Relaxed structures from a DFT study of interstitial B at the basal ⟨a⟩ edge dislocation in Co (P63/mmc)

They can include metastable forms and reference structures, such as a clean host or a free molecule. Learned potentials proposed many of the starting structures, and made any amorphous part.

The defect in the dipole's cell (BCo744, net moment 1232.9 μB), relaxed in RPBE with the first 496 atoms held:
745
Lattice="39.1538 0 0 0.0682 24.4975 2.1788 0 0 8.7151" pbc="T T T"
Co 9.427 5.296 0.511
Co 12.111 5.293 0.528
Co 4.012 5.225 0.642
Co 6.728 5.303 0.561
Co 14.832 5.261 0.603
Co 19.924 0.987 0.742
Co 1.569 1.085 0.725
Co 17.309 1.12 0.718
Co 4.181 1.202 0.7
Co 14.694 1.227 0.691
Co 6.795 1.272 0.68
Co 9.428 1.291 0.673
Co 12.07 1.279 0.676
Co 25.227 4.828 0.71
Co 27.77 4.785 0.712
Co 30.311 4.782 0.713
Co 32.853 4.818 0.712
Co 22.678 4.904 0.705
Co 35.397 4.888 0.71
Co 20.113 5.01 0.694
Co 37.952 4.985 0.704
Co 1.378 5.101 0.686
Co 17.511 5.135 0.667
Co 22.529 0.862 0.76
Co 5.88 9.446 0.857
Co 10.704 9.447 0.927
Co 8.297 9.457 0.914
Co 13.114 9.45 0.887
Co 8.098 3.301 1.234
Co 10.758 3.294 1.22
Co 2.815 3.167 1.345
Co 16.056 3.208 1.316
Co 5.452 3.277 1.287
Co 13.414 3.287 1.257
Co 23.881 2.838 1.432
Co 26.457 2.773 1.443
Co 21.295 2.939 1.408
Co 36.756 2.914 1.421
Co 0.197 3.033 1.391
Co 18.688 3.068 1.37
Co 26.546 6.84 1.409
Co 29.05 6.818 1.407
Co 31.555 6.834 1.409
Co 24.046 6.899 1.417
Co 34.058 6.886 1.416
Co 21.556 6.989 1.432
Co 36.555 6.968 1.428
Co 39.034 7.077 1.449
Co 24.162 10.996 1.392
Co 21.711 11.099 1.433
Co 21.816 15.221 1.413
Co 19.091 7.109 1.463
Co 2.326 7.209 1.496
Co 16.668 7.256 1.538
Co 19.27 11.233 1.478
Co 38.873 11.199 1.466
Co 2.159 11.333 1.507
Co 16.831 11.371 1.524
Co 19.377 15.364 1.459
Co 4.541 15.55 1.504
Co 16.923 15.485 1.489
Co 7.018 15.61 1.521
Co 9.498 15.634 1.53
Co 11.977 15.621 1.527
Co 14.454 15.571 1.511
Co 4.726 7.351 1.606
Co 4.603 11.448 1.552
Co 7.053 11.51 1.598
Co 9.497 11.519 1.625
Co 11.937 11.513 1.614
Co 14.385 11.471 1.573
Co 7.105 7.394 1.748
Co 14.284 7.38 1.679
Co 9.499 7.357 1.81
Co 11.901 7.366 1.789
Co 8.084 5.301 2.708
Co 10.768 5.293 2.689
Co 13.466 5.29 2.739
Co 2.685 5.163 2.847
Co 16.184 5.202 2.819
Co 5.364 5.279 2.782
Co 24.104 8.946 2.848
Co 26.58 8.887 2.831
Co 21.736 13.16 2.842
Co 23.828 0.813 2.948
Co 21.228 0.921 2.93
Co 0.264 1.021 2.915
Co 2.875 1.147 2.892
Co 18.617 1.054 2.909
Co 5.487 1.244 2.867
Co 16.001 1.18 2.883
Co 8.109 1.286 2.854
Co 10.75 1.288 2.852
Co 13.384 1.26 2.861
Co 26.499 4.802 2.89
Co 29.041 4.779 2.891
Co 31.582 4.795 2.891
Co 34.124 4.849 2.89
Co 23.953 4.862 2.887
Co 36.673 4.933 2.886
Co 0.084 5.042 2.875
Co 21.398 4.954 2.88
Co 18.818 5.07 2.862
Co 21.639 9.041 2.872
Co 36.488 9.019 2.867
Co 38.945 9.135 2.894
Co 19.189 9.169 2.905
Co 2.234 9.27 2.934
Co 19.297 13.301 2.887
Co 2.138 13.397 2.919
Co 16.854 13.429 2.932
Co 19.474 17.422 2.902
Co 17 17.535 2.927
Co 4.494 17.596 2.936
Co 14.507 17.618 2.94
Co 6.996 17.656 2.944
Co 9.501 17.681 2.947
Co 12.005 17.668 2.946
Co 17.234 21.588 2.938
Co 4.356 21.657 2.92
Co 6.929 21.723 2.91
Co 12.077 21.736 2.91
Co 14.652 21.68 2.919
Co 9.502 21.751 2.907
Co 16.754 9.315 2.956
Co 4.665 9.403 2.997
Co 14.325 9.43 3.032
Co 4.591 13.5 2.958
Co 14.402 13.522 2.971
Co 7.047 13.562 2.987
Co 9.499 13.581 2.998
Co 11.949 13.57 2.994
Co 19.834 21.465 2.972
Co 9.501 9.449 3.107
Co 7.091 9.462 3.068
Co 11.908 9.45 3.091
Co 6.774 3.299 3.437
Co 9.428 3.297 3.399
Co 12.088 3.293 3.412
Co 1.503 3.099 3.549
Co 17.375 3.14 3.523
Co 4.133 3.23 3.496
Co 14.736 3.26 3.465
Co 25.169 2.801 3.617
Co 22.59 2.884 3.6
Co 19.995 3.001 3.57
Co 38.051 2.971 3.586
Co 27.798 6.824 3.586
Co 30.302 6.821 3.586
Co 22.799 6.94 3.602
Co 25.295 6.865 3.591
Co 32.807 6.855 3.591
Co 35.308 6.923 3.6
Co 20.319 7.046 3.622
Co 37.798 7.02 3.615
Co 1.109 7.141 3.646
Co 22.936 11.042 3.591
Co 20.49 11.164 3.634
Co 20.598 15.294 3.617
Co 3.142 19.59 3.646
Co 15.861 19.616 3.647
Co 5.689 19.667 3.643
Co 8.231 19.712 3.642
Co 10.772 19.718 3.642
Co 13.314 19.685 3.644
Co 21.213 23.411 3.63
Co 18.601 23.545 3.607
Co 3.012 23.633 3.595
Co 5.606 23.722 3.579
Co 13.402 23.739 3.573
Co 15.998 23.662 3.589
Co 8.2 23.768 3.565
Co 10.802 23.773 3.561
Co 17.873 7.18 3.671
Co 3.531 7.281 3.721
Co 0.939 11.266 3.665
Co 18.051 11.304 3.68
Co 3.38 11.396 3.708
Co 15.61 11.429 3.727
Co 18.152 15.428 3.654
Co 3.305 15.506 3.672
Co 15.69 15.533 3.68
Co 5.779 15.585 3.692
Co 8.258 15.627 3.706
Co 10.738 15.632 3.709
Co 13.216 15.601 3.699
Co 21.01 19.397 3.677
Co 18.421 19.517 3.656
Co 15.473 7.331 3.782
Co 5.828 11.487 3.755
Co 8.277 11.519 3.794
Co 10.717 11.517 3.803
Co 13.16 11.499 3.775
Co 5.916 7.396 3.861
Co 13.095 7.382 3.925
Co 8.299 7.373 3.97
Co 10.701 7.354 3.988
Co 6.728 5.302 4.919
Co 9.427 5.296 4.868
Co 12.111 5.294 4.886
Co 14.694 1.227 5.049
Co 6.795 1.272 5.037
Co 9.428 1.291 5.031
Co 12.07 1.279 5.034
Co 1.378 5.101 5.043
Co 17.511 5.135 5.024
Co 4.011 5.226 4.999
Co 14.831 5.261 4.96
Co 25.342 8.911 5.017
Co 27.82 8.871 5.004
Co 22.87 8.989 5.038
Co 35.254 8.971 5.035
Co 22.956 13.097 4.997
Co 20.517 13.23 5.044
Co 22.529 0.862 5.118
Co 19.924 0.987 5.099
Co 1.569 1.085 5.083
Co 17.309 1.12 5.075
Co 4.181 1.202 5.058
Co 25.227 4.828 5.067
Co 27.77 4.785 5.07
Co 30.311 4.782 5.07
Co 32.853 4.818 5.07
Co 22.678 4.904 5.063
Co 35.397 4.888 5.068
Co 20.113 5.01 5.052
Co 37.952 4.985 5.061
Co 20.412 9.102 5.065
Co 37.719 9.074 5.058
Co 1.014 9.201 5.09
Co 17.97 9.241 5.106
Co 3.45 9.34 5.14
Co 18.077 13.368 5.088
Co 3.363 13.453 5.117
Co 15.628 13.481 5.131
Co 20.697 17.355 5.057
Co 18.241 17.482 5.096
Co 3.245 17.555 5.109
Co 5.744 17.63 5.119
Co 13.257 17.647 5.123
Co 15.755 17.58 5.113
Co 8.248 17.673 5.125
Co 10.753 17.679 5.126
Co 18.531 21.53 5.132
Co 3.067 21.612 5.108
Co 15.941 21.639 5.106
Co 5.642 21.695 5.093
Co 8.215 21.742 5.087
Co 10.789 21.749 5.087
Co 13.364 21.713 5.092
Co 5.88 9.446 5.214
Co 15.539 9.382 5.171
Co 13.114 9.45 5.245
Co 5.819 13.536 5.153
Co 8.274 13.576 5.174
Co 10.724 13.579 5.176
Co 13.175 13.552 5.164
Co 21.144 21.395 5.174
Co 10.704 9.447 5.285
Co 8.297 9.457 5.272
Co 5.452 3.278 5.645
Co 8.099 3.301 5.591
Co 10.759 3.294 5.577
Co 13.414 3.287 5.615
Co 0.197 3.033 5.748
Co 18.688 3.068 5.727
Co 2.815 3.167 5.703
Co 16.056 3.208 5.674
Co 24.162 10.996 5.749
Co 6.902 23.75 5.75
Co 9.5 23.775 5.739
Co 12.103 23.761 5.744
Co 23.881 2.838 5.789
Co 26.457 2.773 5.801
Co 21.295 2.939 5.766
Co 36.756 2.914 5.778
Co 26.546 6.84 5.767
Co 29.05 6.818 5.765
Co 31.555 6.834 5.767
Co 24.046 6.899 5.774
Co 34.058 6.886 5.774
Co 21.556 6.989 5.789
Co 36.555 6.968 5.786
Co 19.091 7.109 5.82
Co 39.034 7.077 5.806
Co 21.711 11.099 5.791
Co 19.27 11.233 5.835
Co 38.873 11.199 5.823
Co 21.816 15.221 5.771
Co 19.377 15.364 5.816
Co 16.923 15.485 5.847
Co 19.71 19.459 5.843
Co 4.416 19.633 5.823
Co 17.138 19.57 5.829
Co 6.96 19.694 5.821
Co 9.501 19.72 5.82
Co 12.043 19.706 5.822
Co 14.587 19.655 5.824
Co 22.522 23.348 5.822
Co 19.906 23.478 5.797
Co 1.712 23.575 5.783
Co 17.298 23.608 5.777
Co 4.309 23.683 5.766
Co 14.7 23.706 5.76
Co 2.326 7.209 5.854
Co 16.668 7.256 5.895
Co 2.159 11.333 5.865
Co 4.603 11.448 5.91
Co 16.831 11.371 5.882
Co 14.385 11.471 5.93
Co 4.541 15.55 5.861
Co 7.018 15.61 5.879
Co 9.498 15.634 5.888
Co 11.977 15.621 5.884
Co 14.454 15.571 5.869
Co 4.726 7.352 5.964
Co 14.284 7.38 6.036
Co 7.053 11.51 5.956
Co 9.497 11.519 5.982
Co 11.937 11.513 5.972
Co 7.105 7.393 6.106
Co 11.901 7.366 6.147
Co 9.498 7.357 6.167
Co 10.768 5.293 7.047
Co 5.364 5.28 7.14
Co 8.084 5.301 7.065
Co 13.467 5.29 7.097
Co 2.875 1.147 7.249
Co 5.487 1.244 7.225
Co 16.001 1.18 7.24
Co 8.109 1.286 7.211
Co 10.75 1.288 7.21
Co 13.385 1.26 7.218
Co 26.499 4.802 7.247
Co 29.041 4.779 7.249
Co 31.582 4.795 7.249
Co 34.124 4.849 7.248
Co 23.953 4.862 7.244
Co 36.673 4.933 7.244
Co 0.084 5.042 7.233
Co 21.398 4.954 7.237
Co 18.818 5.07 7.22
Co 2.685 5.163 7.205
Co 16.184 5.202 7.176
Co 24.104 8.946 7.205
Co 26.58 8.887 7.188
Co 21.639 9.041 7.229
Co 36.488 9.019 7.225
Co 21.736 13.16 7.199
Co 19.297 13.3 7.245
Co 23.828 0.813 7.305
Co 21.228 0.921 7.288
Co 0.264 1.021 7.273
Co 18.617 1.054 7.266
Co 38.945 9.135 7.252
Co 19.189 9.169 7.262
Co 2.234 9.27 7.291
Co 16.754 9.314 7.314
Co 2.138 13.397 7.276
Co 16.854 13.429 7.289
Co 4.591 13.5 7.315
Co 14.402 13.522 7.328
Co 7.047 13.562 7.345
Co 19.474 17.422 7.259
Co 17.001 17.535 7.285
Co 4.494 17.596 7.293
Co 14.507 17.618 7.297
Co 6.996 17.656 7.302
Co 9.501 17.681 7.305
Co 12.005 17.668 7.304
Co 19.834 21.465 7.33
Co 17.234 21.588 7.296
Co 4.356 21.658 7.278
Co 6.929 21.723 7.268
Co 12.077 21.736 7.267
Co 14.652 21.68 7.276
Co 9.502 21.751 7.265
Co 4.665 9.403 7.354
Co 14.325 9.43 7.389
Co 7.091 9.461 7.426
Co 11.908 9.45 7.449
Co 9.499 13.581 7.356
Co 11.949 13.57 7.351
Co 9.501 9.449 7.464
Co 6.773 3.299 7.794
Co 9.428 3.296 7.756
Co 12.088 3.293 7.769
Co 14.736 3.26 7.823
Co 19.995 3.001 7.927
Co 38.051 2.971 7.944
Co 1.503 3.099 7.906
Co 17.375 3.14 7.881
Co 4.133 3.23 7.853
Co 27.798 6.824 7.944
Co 30.302 6.821 7.944
Co 25.295 6.865 7.948
Co 32.807 6.855 7.948
Co 22.936 11.042 7.948
Co 5.605 23.722 7.937
Co 13.402 23.739 7.93
Co 15.998 23.662 7.947
Co 8.2 23.768 7.922
Co 10.802 23.773 7.919
Co 25.169 2.801 7.975
Co 22.59 2.884 7.958
Co 22.799 6.94 7.959
Co 35.308 6.923 7.958
Co 20.319 7.046 7.98
Co 37.798 7.02 7.973
Co 1.109 7.141 8.003
Co 17.873 7.18 8.028
Co 20.49 11.164 7.992
Co 0.939 11.266 8.022
Co 18.051 11.304 8.037
Co 20.598 15.294 7.975
Co 18.152 15.428 8.011
Co 3.305 15.506 8.03
Co 15.69 15.532 8.037
Co 5.779 15.585 8.049
Co 21.01 19.397 8.035
Co 18.421 19.517 8.013
Co 3.142 19.59 8.003
Co 15.861 19.616 8.005
Co 5.689 19.667 8
Co 8.231 19.712 7.999
Co 10.772 19.718 8
Co 13.314 19.685 8.001
Co 21.214 23.411 7.987
Co 18.601 23.545 7.965
Co 3.012 23.633 7.953
Co 3.531 7.281 8.078
Co 15.473 7.33 8.139
Co 3.38 11.396 8.066
Co 15.61 11.429 8.085
Co 5.828 11.487 8.112
Co 13.16 11.5 8.132
Co 8.258 15.627 8.063
Co 10.738 15.632 8.067
Co 13.216 15.601 8.056
Co 5.916 7.397 8.218
Co 8.276 11.519 8.152
Co 10.717 11.517 8.16
Co 8.298 7.372 8.327
Co 10.701 7.354 8.346
Co 13.095 7.382 8.282
Co 25.342 8.911 9.374
Co 27.82 8.871 9.362
Co 22.87 8.989 9.395
Co 35.254 8.971 9.392
Co 20.412 9.102 9.423
Co 37.719 9.074 9.416
Co 1.014 9.201 9.448
Co 22.956 13.097 9.354
Co 20.517 13.23 9.401
Co 18.077 13.368 9.446
Co 20.697 17.355 9.415
Co 5.642 21.695 9.45
Co 8.215 21.742 9.444
Co 10.789 21.749 9.444
Co 13.364 21.713 9.449
Co 17.97 9.241 9.464
Co 3.45 9.34 9.498
Co 15.539 9.382 9.529
Co 3.363 13.453 9.475
Co 5.819 13.536 9.511
Co 15.628 13.481 9.489
Co 8.274 13.576 9.531
Co 10.724 13.579 9.534
Co 13.175 13.551 9.521
Co 18.241 17.482 9.453
Co 3.245 17.555 9.466
Co 5.744 17.63 9.477
Co 13.257 17.647 9.48
Co 15.755 17.58 9.471
Co 8.248 17.673 9.482
Co 10.753 17.679 9.484
Co 21.144 21.395 9.532
Co 18.531 21.53 9.49
Co 3.066 21.612 9.465
Co 15.941 21.639 9.463
Co 1.712 23.575 10.14
Co 17.298 23.608 10.134
Co 4.309 23.683 10.124
Co 6.902 23.75 10.108
Co 14.7 23.706 10.117
Co 9.5 23.776 10.097
Co 12.103 23.761 10.102
Co 19.71 19.459 10.2
Co 4.416 19.632 10.18
Co 17.138 19.57 10.187
Co 6.96 19.694 10.178
Co 9.501 19.72 10.178
Co 12.043 19.706 10.179
Co 14.587 19.655 10.181
Co 22.522 23.348 10.18
Co 19.906 23.478 10.154
Co 38.119 0.963 0.744
Co 27.726 0.728 0.791
Co 30.327 0.702 0.779
Co 32.927 0.745 0.763
Co 25.128 0.774 0.779
Co 35.52 0.851 0.758
Co 29.036 2.74 1.446
Co 31.605 2.755 1.443
Co 34.173 2.819 1.434
Co 26.615 10.934 1.37
Co 29.065 10.908 1.364
Co 31.518 10.924 1.371
Co 33.975 10.98 1.397
Co 36.427 11.079 1.431
Co 24.244 15.091 1.358
Co 33.913 15.07 1.366
Co 36.334 15.209 1.414
Co 38.773 15.334 1.454
Co 2.073 15.452 1.481
Co 29.95 19.24 1.767
Co 31.381 16.986 2.643
Co 26.646 17.083 2.631
Co 29.004 17.095 2.605
Co 29.063 12.965 2.741
Co 24.287 17.138 2.743
Co 33.804 17.131 2.75
Co 29.059 8.861 2.826
Co 31.54 8.877 2.834
Co 34.019 8.931 2.849
Co 24.176 13.043 2.798
Co 26.622 12.98 2.762
Co 31.51 12.968 2.765
Co 33.96 13.027 2.804
Co 36.402 13.145 2.843
Co 21.904 17.28 2.848
Co 36.227 17.273 2.847
Co 34.217 0.794 2.944
Co 36.818 0.903 2.929
Co 38.844 13.27 2.882
Co 38.679 17.394 2.895
Co 2.002 17.503 2.92
Co 38.358 21.444 2.946
Co 1.786 21.561 2.931
Co 26.425 0.745 2.961
Co 29.032 0.708 2.968
Co 31.628 0.724 2.95
Co 22.453 21.329 3.015
Co 35.754 21.313 2.979
Co 25.089 21.217 3.067
Co 27.745 21.177 3.109
Co 33.145 21.219 3.054
Co 30.4 21.189 3.163
Co 27.839 10.916 3.546
Co 30.289 10.91 3.546
Co 25.446 15.04 3.508
Co 27.857 15.017 3.468
Co 30.258 14.992 3.472
Co 32.686 15.025 3.507
Co 30.32 2.743 3.625
Co 27.747 2.75 3.622
Co 32.888 2.784 3.62
Co 35.463 2.866 3.605
Co 32.746 10.946 3.562
Co 25.386 10.956 3.559
Co 35.203 11.025 3.593
Co 37.65 11.139 3.627
Co 23.025 15.15 3.569
Co 35.11 15.147 3.566
Co 37.545 15.275 3.613
Co 0.841 15.396 3.647
Co 31.885 19.181 3.562
Co 0.607 19.487 3.647
Co 34.364 23.279 3.644
Co 36.971 23.391 3.624
Co 0.418 23.517 3.61
Co 34.591 19.249 3.708
Co 23.633 19.268 3.734
Co 37.205 19.374 3.659
Co 26.444 23.217 3.671
Co 29.079 23.188 3.672
Co 31.741 23.201 3.655
Co 23.826 23.295 3.655
Co 26.327 19.185 3.831
Co 28.986 19.164 3.939
Co 27.84 17.103 4.781
Co 30.234 17.107 4.768
Co 32.613 17.108 4.836
Co 27.848 12.966 4.931
Co 30.286 12.954 4.936
Co 25.472 17.091 4.858
Co 30.299 8.864 5.009
Co 32.779 8.899 5.02
Co 25.402 13.003 4.96
Co 32.734 12.992 4.966
Co 35.18 13.087 5.002
Co 37.623 13.206 5.041
Co 23.103 17.207 4.985
Co 35.02 17.195 4.982
Co 27.726 0.726 5.144
Co 30.336 0.703 5.139
Co 32.917 0.748 5.127
Co 25.124 0.778 5.131
Co 35.52 0.851 5.113
Co 38.121 0.964 5.099
Co 0.913 13.334 5.078
Co 37.449 17.331 5.053
Co 0.76 17.45 5.087
Co 37.057 21.381 5.139
Co 0.495 21.504 5.115
Co 34.43 21.25 5.204
Co 23.768 21.266 5.218
Co 26.408 21.197 5.272
Co 29.074 21.182 5.337
Co 31.773 21.15 5.251
Co 29.062 15.033 5.642
Co 26.612 10.932 5.73
Co 29.064 10.909 5.726
Co 31.518 10.923 5.731
Co 26.655 15.025 5.663
Co 31.47 15.019 5.652
Co 24.237 15.084 5.719
Co 33.891 15.091 5.712
Co 29.035 2.739 5.803
Co 31.604 2.758 5.803
Co 34.174 2.818 5.792
Co 33.975 10.98 5.753
Co 36.427 11.08 5.788
Co 36.325 15.205 5.772
Co 38.769 15.334 5.81
Co 2.071 15.453 5.838
Co 35.9 19.312 5.836
Co 38.483 19.431 5.824
Co 1.878 19.54 5.823
Co 27.762 23.207 5.847
Co 30.426 23.177 5.843
Co 33.042 23.221 5.832
Co 25.134 23.255 5.841
Co 35.665 23.335 5.807
Co 38.271 23.455 5.794
Co 24.977 19.216 5.948
Co 33.181 19.205 5.872
Co 22.308 19.332 5.877
Co 27.683 19.187 6.042
Co 30.474 19.177 5.979
Co 29.066 17.136 6.94
Co 26.674 17.098 6.98
Co 31.453 17.075 6.971
Co 26.628 12.984 7.123
Co 29.068 12.973 7.107
Co 31.506 12.979 7.125
Co 24.3 17.138 7.102
Co 33.828 17.156 7.098
Co 29.059 8.86 7.185
Co 31.539 8.876 7.193
Co 34.018 8.931 7.206
Co 24.179 13.044 7.158
Co 33.963 13.031 7.158
Co 36.404 13.145 7.2
Co 38.845 13.269 7.238
Co 21.908 17.281 7.207
Co 36.236 17.267 7.204
Co 29.031 0.701 7.324
Co 31.624 0.718 7.314
Co 26.422 0.752 7.318
Co 34.217 0.786 7.3
Co 36.821 0.906 7.285
Co 38.681 17.392 7.25
Co 2.002 17.503 7.276
Co 35.764 21.325 7.332
Co 38.362 21.447 7.301
Co 1.787 21.561 7.287
Co 25.077 21.229 7.419
Co 33.103 21.202 7.419
Co 22.45 21.331 7.372
Co 27.715 21.208 7.471
Co 30.44 21.16 7.489
Co 27.864 15.046 7.824
Co 30.268 15.052 7.825
Co 27.84 10.919 7.903
Co 30.291 10.912 7.903
Co 32.745 10.947 7.916
Co 25.387 10.958 7.917
Co 35.201 11.025 7.949
Co 32.686 15.026 7.851
Co 23.026 15.15 7.927
Co 25.45 15.051 7.867
Co 35.108 15.15 7.926
Co 27.749 2.749 7.981
Co 30.32 2.742 7.982
Co 32.888 2.782 7.975
Co 35.462 2.863 7.963
Co 37.65 11.138 7.984
Co 37.547 15.269 7.971
Co 0.842 15.394 8.004
Co 34.613 19.266 8
Co 37.209 19.376 8.002
Co 0.608 19.487 8
Co 26.44 23.235 8.026
Co 29.092 23.198 8.014
Co 31.737 23.171 8.035
Co 23.825 23.3 8.011
Co 34.363 23.288 7.987
Co 36.973 23.4 7.979
Co 0.419 23.518 7.966
Co 31.894 19.165 8.098
Co 23.633 19.27 8.083
Co 26.323 19.205 8.15
Co 29.032 19.223 8.163
Co 27.889 17.142 9.123
Co 30.292 17.194 9.132
Co 32.691 17.027 9.22
Co 25.499 17.114 9.212
Co 25.403 13.008 9.318
Co 27.849 12.977 9.288
Co 30.286 12.965 9.286
Co 32.741 12.99 9.319
Co 23.114 17.209 9.338
Co 35.051 17.214 9.347
Co 30.299 8.864 9.366
Co 32.78 8.9 9.377
Co 35.187 13.081 9.356
Co 37.626 13.205 9.399
Co 0.914 13.333 9.436
Co 37.466 17.332 9.411
Co 0.766 17.449 9.444
Co 34.476 21.307 9.52
Co 37.075 21.397 9.49
Co 0.501 21.507 9.471
Co 26.378 21.222 9.62
Co 29.014 21.237 9.63
Co 23.76 21.273 9.573
Co 31.732 21.02 9.711
Co 26.668 15.036 10.013
Co 31.483 15.005 10.003
Co 29.079 15.05 9.988
B 31.718 18.589 10.095
Co 33.552 19.235 10.216
Co 22.305 19.332 10.234
Co 35.991 19.324 10.193
Co 38.507 19.434 10.183
Co 1.882 19.54 10.181
Co 27.745 23.221 10.214
Co 30.422 23.154 10.198
Co 33.039 23.196 10.177
Co 25.125 23.264 10.204
Co 35.676 23.344 10.172
Co 38.276 23.459 10.154
Co 24.939 19.221 10.301
Co 27.517 19.188 10.362
